Relaxed structures from a DFT study of a vacancy of In in free-standing monolayer InSe

They can include metastable forms and reference structures, such as a clean host or a free molecule. Learned potentials proposed many of the starting structures, and made any amorphous part.

A slab (In71Se72, charge +1), relaxed in HSE06:
143
Lattice="24.2335 0 0 -12.1167 20.9868 0 0 0 21" pbc="T T F"
Se 12.069 16.127 7.376
Se 7.91 16.184 7.465
Se 5.87 19.796 7.537
Se 9.92 19.768 7.491
Se 20.209 2.461 7.723
Se 10.049 12.726 7.712
Se 14.151 12.768 7.748
Se -7.986 16.263 7.651
Se 3.931 16.268 7.71
Se 16.114 2.354 7.792
Se 14.109 5.826 7.848
Se 18.171 5.855 7.841
Se 12.095 9.283 7.819
Se 16.158 9.306 7.819
Se 5.982 12.72 7.761
Se -6.032 12.788 7.811
Se 1.968 12.757 7.834
Se -0.068 16.307 7.84
Se -10.5 19.748 7.808
Se 1.911 19.82 7.797
Se 12.051 2.332 7.892
Se 10.046 5.792 7.923
Se -0.009 9.246 7.937
Se 3.989 9.214 7.929
Se 8.025 9.239 7.863
Se -4.027 9.302 7.863
Se -2.027 12.788 7.856
Se -4.058 16.322 7.877
Se -2.138 19.835 7.949
Se 7.992 2.313 8.031
Se 5.983 5.715 8.044
Se -1.999 5.783 7.957
Se 1.968 5.669 8.089
Se -6.201 19.832 8.099
Se -0.058 2.162 8.302
Se 3.917 2.241 8.272
In 9.997 17.324 8.555
In 20.004 0.018 8.695
In 14.035 17.263 8.667
In 6.006 17.467 8.818
In 8.018 13.95 8.905
In 12.073 13.941 8.894
In 18.161 3.501 9.04
In 14.126 10.457 9.049
In 4.002 13.958 9.016
In 16.157 13.957 8.991
In 1.982 17.476 9.035
In -8.446 20.766 9.029
In 3.981 20.977 8.981
In 12.07 -0.001 9.131
In 14.116 3.497 9.096
In 12.099 6.979 9.118
In 16.144 6.988 9.096
In 20.192 6.981 9.139
In 6.017 10.439 9.108
In 10.063 10.443 9.054
In -2.025 10.464 9.141
In 18.174 10.462 9.087
In -4.038 13.957 9.096
In -0.015 13.968 9.099
In -6.103 17.399 9.127
In -2.041 17.472 9.148
In 10.076 3.489 9.206
In 8.037 6.955 9.191
In 1.995 10.456 9.156
In 11.635 20.741 9.209
In 8.026 0.009 9.286
In 22.093 3.507 9.316
In 3.972 6.932 9.273
In -0.03 6.953 9.274
In 6.03 3.444 9.377
In 1.926 3.456 9.559
In 10.216 17.529 11.315
In -9.988 17.336 11.435
Se -9.551 20.195 11.398
In 20.27 0.107 11.461
In 6.13 17.532 11.619
In 8.122 14.093 11.705
In 12.129 14.088 11.705
Se 10.759 20.159 11.656
In 16.263 -0.001 11.784
In 18.22 3.482 11.845
In 14.133 10.507 11.847
In -8.073 13.999 11.803
In 4.071 14.023 11.813
In 2.072 17.498 11.832
In 12.208 0.007 11.928
In 14.172 3.503 11.895
In -4.031 7.006 11.94
In 12.135 7.018 11.919
In 16.164 6.996 11.895
In -2.022 10.503 11.941
In 6.081 10.548 11.904
In 10.114 10.543 11.851
In 18.167 10.498 11.887
In -4.022 13.98 11.896
In 0.024 13.999 11.899
In -6.041 17.431 11.927
In -1.975 17.481 11.944
In 10.152 3.525 12.008
In 8.103 7.05 11.989
In 2.029 10.522 11.955
In 8.228 0.052 12.078
In -1.936 3.478 12.121
In -0.015 7.013 12.08
In 4.019 7.035 12.07
In 6.148 3.58 12.168
In 1.846 3.513 12.342
Se 8.263 16.514 12.808
Se 12.154 16.537 12.822
In 4.344 0.163 12.907
Se 6.279 19.832 12.887
Se 6.144 12.942 13.049
Se 10.13 12.946 12.992
Se 14.099 12.899 13.019
Se 4.17 16.386 12.997
Se 20.18 2.187 13.074
Se 16.2 2.299 13.085
Se 18.171 5.798 13.138
Se 16.136 9.349 13.132
Se 12.119 9.379 13.13
Se -6.092 12.862 13.116
Se 2.076 12.89 13.143
Se 0.074 16.337 13.146
Se -8.172 16.38 13.064
Se 2.15 19.82 13.096
Se 12.182 2.328 13.199
Se 14.15 5.832 13.158
Se 10.132 5.87 13.225
Se -4.067 9.36 13.176
Se 0.001 9.398 13.237
Se 4.079 9.42 13.222
Se 8.116 9.416 13.171
Se -2.007 12.855 13.169
Se -4.02 16.309 13.184
Se -1.895 19.8 13.241
Se -2.073 5.88 13.285
Se 6.099 5.929 13.328
Se -0.077 2.299 13.431
Se 8.167 2.352 13.362
Se 2.026 5.945 13.406
Se -5.797 19.677 13.445
Se 4.107 2.559 13.624

A slab (In71Se72, net moment 1 μB), relaxed in HSE06:
143
Lattice="24.2335 0 0 -12.1167 20.9868 0 0 0 21" pbc="T T F"
Se 12.12 2.331 7.842
Se 20.181 2.331 7.767
Se -2.016 5.822 7.791
Se 6.069 5.836 7.834
Se 10.101 5.827 7.849
Se 14.141 5.828 7.845
Se -0.001 9.332 7.842
Se 4.042 9.333 7.842
Se 8.082 9.333 7.845
Se 12.119 9.332 7.845
Se 16.156 9.329 7.841
Se -6.063 12.832 7.85
Se -2.019 12.831 7.842
Se 2.023 12.828 7.847
Se -8.078 16.343 7.805
Se 0.003 16.326 7.842
Se 8.084 16.348 7.809
Se 12.115 16.315 7.773
Se -6.07 19.804 7.784
Se 6.085 19.815 7.806
Se 4.055 2.324 7.871
Se 8.078 2.321 7.85
Se 16.161 2.324 7.859
Se 2.004 5.837 7.907
Se 18.179 5.826 7.859
Se -4.038 9.325 7.853
Se 6.068 12.837 7.851
Se 10.098 12.836 7.858
Se 14.139 12.836 7.859
Se -4.046 16.328 7.857
Se 4.053 16.333 7.858
Se -2.026 19.825 7.857
Se 2.03 19.824 7.853
Se -10.367 19.955 8.43
Se 10.363 19.976 8.441
Se -0.051 2.009 8.476
In 1.997 3.463 8.995
In 12.122 0.001 9.1
In 20.161 0.043 9.117
In 6.083 3.513 9.101
In 10.104 3.492 9.098
In 14.141 3.495 9.1
In 18.201 3.477 9.095
In 22.113 3.525 9.111
In -4.023 6.983 9.094
In -0.062 7.01 9.1
In 4.076 7.014 9.101
In 8.09 7.005 9.097
In 12.125 7 9.098
In 16.158 6.999 9.099
In -2.024 10.504 9.098
In 2.02 10.498 9.098
In 6.068 10.506 9.098
In 10.104 10.504 9.1
In 14.141 10.501 9.099
In 18.17 10.498 9.098
In -8.079 14.027 9.095
In -4.042 13.992 9.099
In 0 13.997 9.098
In 4.044 13.999 9.101
In 8.086 14.032 9.097
In 12.118 14.03 9.096
In 10.121 17.437 9.11
In 14.116 17.42 9.113
In -6.08 17.497 9.093
In -2.017 17.487 9.1
In 2.024 17.491 9.101
In 6.086 17.507 9.098
In -8.04 20.95 9.12
In -4.076 20.963 9.094
In 4.076 20.969 9.097
In 12.112 20.845 10.502
In 12.122 0.001 11.898
In 20.161 0.042 11.888
In 6.083 3.513 11.895
In 10.104 3.492 11.897
In 14.141 3.495 11.897
In 18.201 3.477 11.903
In 22.112 3.524 11.884
In -4.023 6.982 11.902
In -0.062 7.01 11.895
In 4.075 7.014 11.894
In 8.09 7.005 11.898
In 12.125 7 11.898
In 16.158 6.999 11.897
In -2.024 10.504 11.898
In 2.019 10.498 11.897
In 6.067 10.506 11.899
In 10.103 10.504 11.897
In 14.141 10.501 11.897
In 18.17 10.497 11.897
In -8.079 14.026 11.902
In -4.042 13.992 11.897
In 0 13.996 11.898
In 4.044 13.999 11.898
In 8.086 14.031 11.903
In 12.118 14.029 11.903
In 10.121 17.437 11.895
In 14.116 17.419 11.887
In -6.079 17.497 11.904
In -2.017 17.487 11.897
In 2.024 17.491 11.898
In 6.086 17.506 11.905
In -8.04 20.95 11.878
In -4.076 20.963 11.902
In 4.076 20.968 11.903
In 1.997 3.462 11.997
Se -0.051 2.007 12.518
Se -10.366 19.954 12.571
Se 10.362 19.974 12.566
Se 4.054 2.325 13.125
Se 8.078 2.321 13.145
Se 16.16 2.325 13.14
Se 2.004 5.835 13.087
Se 10.101 5.827 13.147
Se 18.179 5.826 13.138
Se -4.038 9.325 13.142
Se -6.063 12.831 13.147
Se 2.022 12.827 13.15
Se 6.067 12.836 13.147
Se 10.098 12.835 13.141
Se 14.139 12.835 13.139
Se -4.046 16.328 13.14
Se 4.051 16.332 13.142
Se -2.027 19.824 13.14
Se 2.029 19.824 13.146
Se 12.119 2.331 13.155
Se 20.181 2.333 13.233
Se -2.015 5.821 13.205
Se 6.068 5.836 13.161
Se 14.141 5.828 13.151
Se -0.001 9.331 13.153
Se 4.041 9.332 13.154
Se 8.082 9.333 13.151
Se 12.12 9.332 13.151
Se 16.156 9.329 13.155
Se -2.019 12.83 13.154
Se -8.077 16.342 13.194
Se 0.003 16.325 13.155
Se 8.083 16.346 13.194
Se 12.116 16.314 13.229
Se -6.07 19.803 13.213
Se 6.083 19.815 13.196

A slab (In71Se72, net moment 1 μB), relaxed in HSE06:
143
Lattice="24.2335 0 0 -12.1167 20.9868 0 0 0 21" pbc="T T F"
Se 12.076 16.137 7.352
Se 7.923 16.194 7.454
Se 5.884 19.802 7.519
Se 9.943 19.779 7.501
Se -7.97 16.271 7.634
Se 20.22 2.462 7.714
Se 5.99 12.723 7.739
Se 10.055 12.732 7.691
Se 14.156 12.774 7.72
Se 3.941 16.274 7.691
Se 16.117 2.355 7.771
Se 14.108 5.825 7.821
Se 18.173 5.855 7.813
Se 8.026 9.237 7.838
Se -4.022 9.299 7.832
Se 12.095 9.284 7.791
Se 16.159 9.307 7.789
Se -6.028 12.788 7.776
Se -2.019 12.789 7.822
Se 1.976 12.758 7.81
Se -0.065 16.312 7.816
Se -10.463 19.753 7.806
Se 1.916 19.824 7.775
Se 12.045 2.333 7.866
Se -1.991 5.775 7.94
Se 10.042 5.787 7.898
Se 0 9.241 7.908
Se 3.994 9.207 7.911
Se -4.059 16.329 7.862
Se -2.147 19.838 7.934
Se 7.979 2.306 8.015
Se 5.98 5.699 8.035
Se 1.975 5.648 8.095
Se -6.218 19.834 8.094
Se -0.039 2.155 8.316
Se 3.91 2.205 8.292
In 10.018 17.332 8.547
In 20.02 0.018 8.692
In 14.047 17.263 8.673
In 6.016 17.475 8.801
In 8.026 13.955 8.885
In 12.083 13.957 8.87
In 18.166 3.502 9.018
In 10.062 10.444 9.027
In 14.127 10.465 9.018
In -8.067 13.972 8.964
In 4.009 13.96 8.992
In 1.983 17.479 9.011
In 3.988 20.975 8.96
In 12.061 -0.001 9.107
In 14.109 3.494 9.068
In 12.092 6.976 9.089
In 16.145 6.988 9.066
In 20.198 6.978 9.112
In 6.02 10.436 9.083
In -2.017 10.464 9.107
In 2.001 10.453 9.131
In 18.179 10.467 9.053
In -4.035 13.961 9.064
In -0.012 13.972 9.07
In -6.099 17.41 9.144
In -2.044 17.477 9.134
In -8.434 20.745 9.144
In 10.057 3.479 9.186
In 8.03 6.945 9.169
In 11.697 20.722 9.221
In 8.004 0.002 9.289
In 22.114 3.498 9.311
In -0.019 6.947 9.255
In 3.977 6.921 9.268
In 6.015 3.421 9.388
In 1.944 3.437 9.6
In 10.232 17.542 11.307
In -9.966 17.454 11.426
In 20.281 0.105 11.454
Se -9.544 20.177 11.458
In 6.138 17.538 11.602
In 8.132 14.099 11.683
In 12.148 14.121 11.678
Se 10.752 20.167 11.663
In 16.266 -0.001 11.762
In 18.221 3.486 11.822
In 14.134 10.52 11.814
In 10.117 10.551 11.823
In -8.068 14.032 11.772
In 4.078 14.027 11.788
In 2.073 17.502 11.807
In 12.189 0.004 11.902
In 14.16 3.5 11.866
In -4.029 7.011 11.911
In 12.126 7.016 11.889
In 16.163 6.999 11.864
In -6.065 10.511 11.852
In -2.015 10.508 11.906
In 2.035 10.524 11.929
In 6.086 10.55 11.879
In -4.018 13.988 11.861
In 0.027 14.005 11.869
In -6.035 17.504 11.948
In -1.982 17.491 11.93
In 10.12 3.51 11.986
In 8.09 7.04 11.965
In 8.132 0.022 12.082
In -1.92 3.482 12.115
In -0.007 7.016 12.058
In 4.026 7.026 12.064
In 6.071 3.516 12.181
In 1.904 3.485 12.39
Se 8.268 16.517 12.791
Se 12.177 16.557 12.797
Se 6.279 19.835 12.875
Se 6.151 12.946 13.024
Se 14.107 12.906 12.984
Se 10.145 12.956 12.959
Se -8.171 16.385 13.03
Se 4.173 16.389 12.972
Se 20.177 2.198 13.054
Se 16.197 2.304 13.056
Se 14.149 5.835 13.124
Se 18.169 5.806 13.109
Se -4.065 9.368 13.139
Se 8.122 9.419 13.14
Se 12.123 9.381 13.095
Se 16.138 9.354 13.094
Se -6.089 12.865 13.078
Se -2.001 12.854 13.134
Se 2.081 12.894 13.113
Se 0.081 16.338 13.118
Se 2.149 19.825 13.066
Se 12.175 2.331 13.168
Se 10.13 5.868 13.192
Se 0.001 9.408 13.208
Se 4.084 9.429 13.198
Se -4.009 16.291 13.153
Se -1.903 19.81 13.204
Se 8.155 2.347 13.338
Se -2.075 5.894 13.261
Se 6.105 5.921 13.299
Se -0.08 2.319 13.446
Se 2.016 5.967 13.391
Se -5.797 19.67 13.451
Se 4.09 2.58 13.648
In -8.16 20.914 13.621

A slab (In71Se72, charge -1), relaxed in HSE06:
143
Lattice="24.2335 0 0 -12.1167 20.9868 0 0 0 21" pbc="T T F"
Se 4.034 2.33 7.767
Se 12.115 2.329 7.846
Se 20.192 2.328 7.77
Se -2.004 5.81 7.805
Se 1.998 5.811 7.804
Se 10.092 5.824 7.849
Se 14.138 5.824 7.849
Se 8.075 9.325 7.845
Se 12.114 9.328 7.848
Se 16.153 9.324 7.843
Se -6.068 12.827 7.85
Se -2.022 12.822 7.842
Se 2.018 12.823 7.845
Se -8.085 16.343 7.799
Se -0.001 16.321 7.844
Se 8.079 16.343 7.807
Se 12.112 16.32 7.766
Se -6.084 19.811 7.8
Se 6.079 19.81 7.807
Se 8.065 2.322 7.862
Se 16.164 2.322 7.866
Se 6.045 5.821 7.862
Se 18.183 5.82 7.863
Se -4.04 9.314 7.853
Se -0.002 9.312 7.858
Se 4.035 9.316 7.855
Se 6.062 12.829 7.857
Se 10.094 12.835 7.864
Se 14.133 12.834 7.861
Se -4.052 16.327 7.855
Se 4.049 16.327 7.863
Se -2.029 19.821 7.853
Se 2.027 19.821 7.857
Se -0.003 2.023 8.435
Se -10.363 19.968 8.431
Se 10.358 19.97 8.439
In 4.058 0.037 9.109
In 20.169 0.039 9.117
In 2.061 3.493 9.113
In 6.006 3.467 9.094
In 10.089 3.487 9.099
In 14.14 3.488 9.101
In 18.222 3.467 9.098
In 22.167 3.492 9.116
In -4.004 6.965 9.096
In -0.003 6.957 9.094
In 3.998 6.966 9.095
In 8.066 6.99 9.099
In 12.115 6.992 9.097
In 16.163 6.991 9.1
In -2.021 10.488 9.097
In 2.016 10.488 9.099
In 6.056 10.49 9.1
In 10.092 10.499 9.1
In 14.137 10.499 9.098
In 18.173 10.49 9.096
In -8.084 14.033 9.092
In -4.044 13.99 9.095
In -0.003 13.988 9.096
In 4.038 13.99 9.102
In 8.08 14.033 9.098
In 12.114 14.045 9.095
In 10.119 17.445 9.116
In 14.109 17.445 9.109
In -6.093 17.504 9.09
In -2.025 17.487 9.097
In 2.019 17.487 9.102
In 6.088 17.505 9.099
In -4.083 20.964 9.093
In -0.002 20.984 9.1
In 4.078 20.964 9.1
In 12.115 20.979 10.502
In 4.061 0.04 11.881
In 20.169 0.039 11.889
In 2.062 3.494 11.885
In 6.007 3.468 11.901
In 10.088 3.488 11.896
In 14.14 3.488 11.898
In 18.222 3.467 11.905
In 22.168 3.493 11.888
In -4.004 6.966 11.901
In -0.002 6.957 11.902
In 3.999 6.966 11.901
In 8.066 6.99 11.896
In 12.114 6.992 11.897
In 16.162 6.99 11.896
In -2.021 10.488 11.894
In 2.016 10.488 11.896
In 6.056 10.49 11.898
In 10.092 10.499 11.896
In 14.136 10.499 11.894
In 18.172 10.49 11.894
In -8.085 14.033 11.897
In -4.044 13.99 11.892
In -0.002 13.988 11.896
In 4.039 13.99 11.899
In 8.079 14.033 11.904
In 12.114 14.045 11.902
In 10.119 17.446 11.888
In 14.11 17.445 11.882
In -6.093 17.505 11.897
In -2.025 17.487 11.894
In 2.02 17.487 11.899
In 6.087 17.504 11.906
In -4.083 20.965 11.899
In -0.003 20.984 11.898
In 4.078 20.964 11.905
Se -0.002 2.025 12.568
Se -10.363 19.97 12.559
Se 10.357 19.969 12.568
Se 8.065 2.322 13.133
Se 16.163 2.323 13.137
Se 6.046 5.821 13.134
Se 10.091 5.825 13.146
Se 14.136 5.825 13.147
Se 18.183 5.822 13.136
Se -4.04 9.317 13.14
Se -0.003 9.313 13.137
Se 4.034 9.316 13.142
Se 12.114 9.328 13.146
Se 16.153 9.325 13.149
Se -6.068 12.828 13.138
Se -2.023 12.823 13.147
Se 6.062 12.827 13.144
Se 10.095 12.833 13.135
Se 14.135 12.834 13.132
Se -4.054 16.327 13.132
Se 4.047 16.326 13.14
Se -2.031 19.82 13.141
Se 2.024 19.821 13.145
Se 4.036 2.329 13.229
Se 12.113 2.329 13.152
Se 20.193 2.33 13.234
Se -2.003 5.813 13.194
Se 1.999 5.812 13.194
Se 8.076 9.324 13.151
Se 2.016 12.822 13.151
Se -8.084 16.343 13.19
Se -0.004 16.32 13.15
Se 8.08 16.342 13.197
Se 12.116 16.321 13.231
Se -6.084 19.809 13.191
Se 6.078 19.81 13.198

A slab (In71Se72, charge +2, net moment 1 μB), relaxed in r2SCAN+rVV10:
143
Lattice="24.0428 0 0 -12.0214 20.8217 0 0 0 21" pbc="T T F"
Se 7.843 16.046 7.449
Se 11.975 15.987 7.353
Se 5.799 19.618 7.493
Se 9.853 19.604 7.47
Se -7.917 16.13 7.626
Se 5.937 12.615 7.744
Se 9.97 12.621 7.698
Se 14.042 12.666 7.732
Se 3.895 16.129 7.693
Se 15.973 2.323 7.763
Se 20.027 2.41 7.763
Se 13.998 5.776 7.835
Se 18.016 5.811 7.801
Se -3.995 9.237 7.833
Se 7.968 9.166 7.847
Se 12.003 9.21 7.805
Se 16.031 9.234 7.806
Se -5.982 12.686 7.791
Se -2.006 12.684 7.836
Se 1.956 12.655 7.816
Se -0.066 16.174 7.818
Se -10.407 19.585 7.776
Se 1.891 19.657 7.783
Se 11.957 2.308 7.873
Se 9.974 5.745 7.908
Se 3.966 9.145 7.912
Se -0.002 9.186 7.898
Se -4.017 16.188 7.851
Se -2.12 19.673 7.93
Se 7.943 2.29 8.007
Se 5.952 5.67 8.023
Se -1.983 5.751 8.012
Se 1.974 5.635 8.064
Se -6.139 19.671 8.087
Se 3.922 2.215 8.239
Se -0.021 2.141 8.333
In 9.924 17.165 8.549
In 13.927 17.105 8.67
In 7.805 20.763 8.686
In 5.955 17.317 8.819
In 7.957 13.833 8.915
In 11.979 13.824 8.903
In 17.962 3.49 9.037
In 3.976 13.842 9.023
In 16.031 13.846 8.996
In 1.965 17.33 9.041
In -8.369 20.587 9.034
In 3.946 20.798 8.983
In 13.996 3.464 9.101
In 12.005 6.927 9.129
In 16.006 6.937 9.101
In 19.98 6.956 9.136
In -2.007 10.385 9.14
In 5.983 10.359 9.116
In 9.989 10.36 9.065
In 14.013 10.377 9.06
In 18.028 10.387 9.092
In -4.004 13.846 9.097
In -0.011 13.859 9.103
In -6.047 17.244 9.126
In -0.049 20.816 9.138
In 10.005 3.461 9.213
In 7.99 6.905 9.199
In 1.99 10.382 9.158
In -2.021 17.329 9.152
In 11.568 20.53 9.209
In 7.975 0.006 9.294
In 21.93 3.45 9.255
In 0.017 6.941 9.263
In 3.975 6.891 9.274
In 6.015 3.42 9.378
In 1.98 3.443 9.528
In 10.131 17.351 11.305
In 20.087 0.03 11.438
In -9.914 17.202 11.427
Se -9.522 20.071 11.39
In 6.073 17.378 11.608
In 8.059 13.971 11.702
In 12.04 13.974 11.701
Se 10.677 19.998 11.654
In 18.019 3.483 11.822
In 14.023 10.431 11.844
In 10.044 10.462 11.85
In -8.008 13.896 11.795
In 4.043 13.907 11.807
In 2.053 17.353 11.824
In 4.111 20.812 11.774
In 12.112 0.005 11.921
In 14.052 3.472 11.889
In 16.028 6.949 11.89
In 12.042 6.967 11.916
In 19.995 6.981 11.918
In -6.02 10.425 11.88
In -2.001 10.424 11.927
In 2.024 10.447 11.945
In 6.048 10.467 11.9
In -3.987 13.871 11.884
In 0.027 13.89 11.89
In -5.983 17.287 11.91
In -1.956 17.341 11.935
In 10.079 3.498 12.003
In 0.036 7.005 12.048
In 8.058 7.002 11.984
In 8.17 0.053 12.07
In -1.929 3.456 12.102
In 4.028 6.992 12.056
In 6.13 3.555 12.156
In 1.951 3.523 12.301
Se 8.195 16.382 12.825
Se 12.059 16.413 12.84
In 4.304 0.155 12.903
Se 6.226 19.661 12.919
Se 20.018 2.167 12.988
Se 10.056 12.848 13.013
Se 13.994 12.803 13.039
Se 4.138 16.253 13.013
Se 16.071 2.272 13.105
Se 16.015 9.278 13.148
Se -6.041 12.765 13.13
Se 6.098 12.839 13.072
Se -8.109 16.266 13.07
Se 2.138 19.66 13.108
Se -0.014 2.163 13.196
Se 12.089 2.306 13.22
Se -2.035 5.833 13.206
Se 10.059 5.823 13.245
Se 14.043 5.782 13.174
Se 18.026 5.754 13.166
Se -4.027 9.288 13.196
Se 4.052 9.347 13.238
Se 8.06 9.344 13.194
Se 12.031 9.306 13.153
Se -1.987 12.749 13.18
Se 2.062 12.787 13.159
Se -3.983 16.178 13.197
Se 0.075 16.204 13.164
Se 6.066 5.883 13.345
Se 0.007 9.333 13.261
Se -1.876 19.639 13.256
Se 8.111 2.331 13.383
Se 2.023 5.902 13.412
Se -5.748 19.514 13.447
Se 4.096 2.552 13.647

A slab (In71Se72, charge +2, net moment 1 μB), relaxed in rev-vdW-DF2:
143
Lattice="24.2958 0 0 -12.1479 21.0408 0 0 0 21" pbc="T T F"
Se 12.102 16.162 7.335
Se 7.93 16.221 7.428
Se 9.967 19.821 7.43
Se 5.864 19.829 7.469
Se -7.997 16.299 7.599
Se 16.14 2.351 7.729
Se 20.239 2.445 7.724
Se 6.003 12.752 7.721
Se 10.078 12.759 7.673
Se 14.187 12.802 7.705
Se 3.939 16.303 7.664
Se -10.508 19.804 7.742
Se 12.081 2.334 7.841
Se 14.143 5.84 7.803
Se 18.204 5.875 7.769
Se -4.039 9.335 7.804
Se 8.051 9.264 7.822
Se 12.127 9.31 7.777
Se 16.197 9.334 7.777
Se -6.047 12.822 7.764
Se -2.029 12.82 7.808
Se 1.977 12.79 7.791
Se -0.066 16.346 7.79
Se -4.06 16.359 7.824
Se 1.912 19.867 7.752
Se 10.076 5.807 7.878
Se 4.007 9.242 7.883
Se -0.004 9.284 7.868
Se -2.142 19.881 7.899
Se 8.024 2.316 7.978
Se 1.99 5.692 8.041
Se 6.011 5.731 7.992
Se -2.007 5.813 7.963
Se -6.197 19.875 8.037
Se 3.956 2.247 8.194
Se -0.03 2.178 8.266
In 10.029 17.366 8.533
In 14.082 17.301 8.647
In 7.897 20.996 8.658
In 6.016 17.503 8.808
In 8.045 13.98 8.906
In 12.106 13.971 8.896
In 18.154 3.527 9.017
In 14.159 10.489 9.045
In 4.018 13.991 9.01
In 16.198 13.992 8.983
In 1.986 17.516 9.026
In -8.44 20.814 9.012
In 3.985 21.024 8.966
In 14.142 3.503 9.083
In 12.13 7.001 9.112
In 16.174 7.011 9.083
In 20.197 7.025 9.117
In -2.03 10.495 9.124
In 2.008 10.489 9.143
In 6.043 10.469 9.103
In 10.093 10.471 9.053
In 18.216 10.496 9.077
In -4.048 13.994 9.084
In -0.013 14.006 9.089
In -6.11 17.435 9.111
In -2.042 17.513 9.137
In -0.05 21.037 9.121
In 10.108 3.499 9.196
In 0.004 7.009 9.242
In 8.07 6.976 9.184
In 11.697 20.773 9.183
In 8.055 0.005 9.275
In 22.162 3.496 9.251
In 4.012 6.961 9.258
In 6.068 3.454 9.358
In 1.986 3.466 9.514
In 10.245 17.558 11.314
In 20.305 0.046 11.436
In -10.01 17.392 11.428
Se -9.64 20.294 11.377
In 6.138 17.566 11.616
In 8.147 14.122 11.714
In 12.167 14.125 11.715
Se 10.809 20.237 11.661
In 18.211 3.519 11.825
In -8.093 14.042 11.804
In 4.085 14.056 11.816
In 2.075 17.538 11.831
In 4.151 21.036 11.779
In 12.234 0.007 11.927
In 14.198 3.511 11.892
In 12.166 7.041 11.922
In 16.197 7.023 11.893
In 20.21 7.048 11.922
In -6.083 10.533 11.887
In -2.024 10.532 11.933
In 14.169 10.543 11.852
In 6.107 10.575 11.91
In 10.147 10.573 11.859
In -4.032 14.017 11.893
In 0.025 14.035 11.897
In -6.047 17.472 11.918
In -1.978 17.524 11.941
In 10.183 3.536 12.007
In 8.136 7.07 11.992
In 2.042 10.551 11.951
In 8.248 0.054 12.074
In -1.962 3.494 12.098
In 0.022 7.069 12.051
In 4.064 7.057 12.062
In 6.187 3.584 12.158
In 1.949 3.532 12.313
Se 8.284 16.562 12.843
In 4.34 0.14 12.915
Se 12.189 16.595 12.858
Se 6.292 19.875 12.93
Se 20.221 2.191 13.019
Se 10.162 12.984 13.04
Se 4.18 16.426 13.036
Se 16.237 2.3 13.123
Se 14.141 12.939 13.065
Se 6.161 12.974 13.094
Se -8.192 16.435 13.093
Se 2.157 19.87 13.128
Se -0.041 2.165 13.22
Se 12.214 2.333 13.238
Se 14.19 5.845 13.192
Se 18.213 5.816 13.183
Se -2.062 5.89 13.24
Se -4.069 9.382 13.214
Se 8.142 9.44 13.214
Se 12.156 9.404 13.173
Se 16.182 9.376 13.167
Se -6.105 12.897 13.153
Se -2.01 12.881 13.201
Se 2.082 12.918 13.177
Se -4.025 16.349 13.219
Se 0.075 16.376 13.184
Se 10.163 5.884 13.265
Se 0.005 9.424 13.279
Se 4.09 9.438 13.259
Se -1.902 19.847 13.276
Se 8.195 2.357 13.4
Se 2.034 5.947 13.421
Se 6.123 5.936 13.366
Se -5.806 19.716 13.477
Se 4.133 2.569 13.665
